Relaxed structures: P4/nmm BiOBr(001) on P-4m2 Ga2AsP(001) [zincblende (100)]

2 cells of BiOBr(001) on 2 of Ga2AsP(001), with [1-10] along [110]; the film is strained by −0.3% and −0.3% in the plane and +1.1% along its normal. The learned potential PET-MAD placed the film on the substrate, for up to three pairs of terminations. DFT then relaxed up to 6 Å on each side of the interface, with the rest of the substrate held and the rest of the film rigid, and the same atoms of each slab alone.

The interface (8 As, 12 Bi, 12 Br, 16 Ga, 12 O and 8 P atoms), relaxed in r2SCAN+rVV10:
68
Lattice="3.9122 3.9122 0 -3.9122 3.9122 0 0 0 57.6" pbc="T T F"
Ga -1.956 3.915 6.571
As 0.32 3.918 6.684
As 3.59 3.916 6.69
Ga -0.001 1.961 8.213
Ga 0.001 5.872 8.216
P -1.954 1.963 9.589
P -1.957 5.862 9.59
Ga -1.956 3.912 10.92
Ga 1.956 3.912 10.92
As 0 0 12.359
As 0 3.912 12.359
Ga 0 1.956 13.798
Ga 0 5.868 13.798
P -1.956 1.956 15.14
P 1.956 1.956 15.14
Ga -1.956 3.912 16.482
Ga 1.956 3.912 16.482
As 0 0 17.921
As 0 3.912 17.921
Ga 0 1.956 19.36
Ga 0 5.868 19.36
P -1.956 1.956 20.701
P 1.956 1.956 20.701
Ga -1.955 3.912 22.043
Ga 1.957 3.912 22.041
As 0.002 3.911 23.473
As 0 7.824 23.473
Ga 0.002 1.955 24.928
Ga 0.002 5.867 24.928
P -1.954 2.181 26.337
P -1.954 5.64 26.336
Ga 1.959 3.91 26.634
Br 0.027 3.91 28.991
Br 3.894 3.91 28.991
Bi 1.962 1.963 30.537
Bi 1.962 5.856 30.537
O 0.006 1.953 31.781
O -1.951 3.91 31.779
O 1.961 3.91 31.782
O 0.006 5.866 31.781
Bi -3.901 3.909 33.031
Bi -0.001 3.909 33.031
Br -1.951 1.953 34.582
Br -1.951 5.865 34.582
Br -3.907 3.909 37.183
Br 0.005 3.909 37.183
Bi -1.951 1.953 38.745
Bi -1.951 5.865 38.745
O 0.005 1.954 40.001
O -1.95 3.908 40
O 1.962 3.908 40
O 0.005 5.866 40.001
Bi -3.907 3.909 41.256
Bi 0.005 3.909 41.256
Br -1.951 1.953 42.819
Br -1.951 5.865 42.819
Br -3.907 3.909 45.42
Br 0.005 3.909 45.42
Bi -1.953 1.955 46.964
Bi -1.953 5.867 46.964
O 0.004 1.956 48.215
O -1.952 3.91 48.216
O 1.96 3.91 48.216
O 0.004 5.869 48.215
Bi 0.001 3.909 49.462
Bi 0.001 7.821 49.462
Br -1.952 1.956 51.06
Br -1.952 5.869 51.06

The strained slab of P4/nmm BiOBr(001) alone (12 Bi, 12 Br and 12 O atoms), relaxed in r2SCAN+rVV10:
36
Lattice="3.9122 3.9122 0 -3.9122 3.9122 0 0 0 35.84" pbc="T T F"
Br -3.904 3.908 6.862
Br 0.008 3.908 6.862
Bi -1.949 1.949 8.459
Bi -1.949 5.862 8.459
O 0.009 1.951 9.706
O -1.947 3.908 9.706
O 1.966 3.908 9.706
O 0.009 5.863 9.706
Bi -3.902 3.909 10.956
Bi 0.01 3.909 10.956
Br -1.946 1.95 12.5
Br -1.946 5.862 12.5
Br -3.902 3.906 15.1
Br 0.01 3.906 15.1
Bi -1.946 1.95 16.663
Bi -1.946 5.862 16.663
O 0.01 1.951 17.919
O -1.945 3.905 17.918
O 1.967 3.905 17.918
O 0.01 5.863 17.919
Bi -3.902 3.906 19.174
Bi 0.011 3.906 19.174
Br -1.946 1.95 20.737
Br -1.946 5.862 20.737
Br -3.902 3.906 23.338
Br 0.01 3.906 23.338
Bi -1.948 1.952 24.882
Bi -1.948 5.864 24.882
O 0.009 1.953 26.133
O -1.947 3.907 26.134
O 1.966 3.907 26.134
O 0.009 5.865 26.133
Bi -3.906 3.906 27.379
Bi 0.006 3.906 27.379
Br -1.947 1.953 28.978
Br -1.947 5.865 28.978

The interface (8 As, 12 Bi, 12 Br, 16 Ga, 12 O and 8 P atoms), relaxed in r2SCAN+rVV10:
68
Lattice="3.9122 3.9122 0 -3.9122 3.9122 0 0 0 57.6" pbc="T T F"
Ga -0.003 5.868 6.522
P -1.734 1.958 6.636
P 1.727 1.96 6.639
Ga -1.958 3.914 8.065
Ga 1.952 3.914 8.068
As -0.003 0.003 9.528
As -0.002 3.91 9.529
Ga 0 1.956 10.952
Ga 0 5.868 10.952
P -1.956 1.956 12.294
P 1.956 1.956 12.294
Ga -1.956 3.912 13.636
Ga 1.956 3.912 13.636
As 0 0 15.075
As 0 3.912 15.075
Ga 0 1.956 16.514
Ga 0 5.868 16.514
P -1.956 1.956 17.855
P 1.956 1.956 17.855
Ga -1.956 3.912 19.197
Ga 1.956 3.912 19.197
As 0 0 20.636
As 0 3.912 20.636
Ga 0 1.956 22.064
Ga 0.001 5.868 22.077
P -1.946 1.954 23.405
P 1.947 1.955 23.405
Ga -1.955 3.911 24.761
Ga 1.957 3.91 24.761
As 0.001 4.23 26.279
As 0.001 7.502 26.279
Ga 0.001 1.954 26.567
Br -1.927 1.955 29.044
Br 1.931 1.955 29.044
Bi 0.002 0.006 30.597
Bi 0.002 3.903 30.597
O 0.002 1.954 31.841
O -1.954 3.911 31.841
O 1.958 3.91 31.841
O 0.001 5.866 31.841
Bi -1.949 5.867 33.091
Bi 1.952 5.867 33.09
Br -3.91 3.91 34.641
Br 0.002 3.91 34.641
Br -1.954 1.954 37.242
Br -1.954 5.866 37.242
Bi -3.91 3.91 38.804
Bi 0.002 3.91 38.804
O 0.002 1.953 40.059
O -1.955 3.911 40.061
O 1.957 3.911 40.061
O 0.002 5.865 40.059
Bi -1.954 1.954 41.315
Bi -1.954 5.867 41.315
Br -3.91 3.91 42.879
Br 0.002 3.91 42.879
Br -1.954 1.954 45.48
Br -1.954 5.866 45.48
Bi 0 0 47.024
Bi 0 3.913 47.024
O 0.001 1.955 48.275
O -1.956 3.914 48.275
O 1.956 3.914 48.275
O 0.001 5.867 48.275
Bi 1.954 1.954 49.521
Bi 1.953 5.866 49.521
Br 0 0.002 51.12
Br 0 3.914 51.12
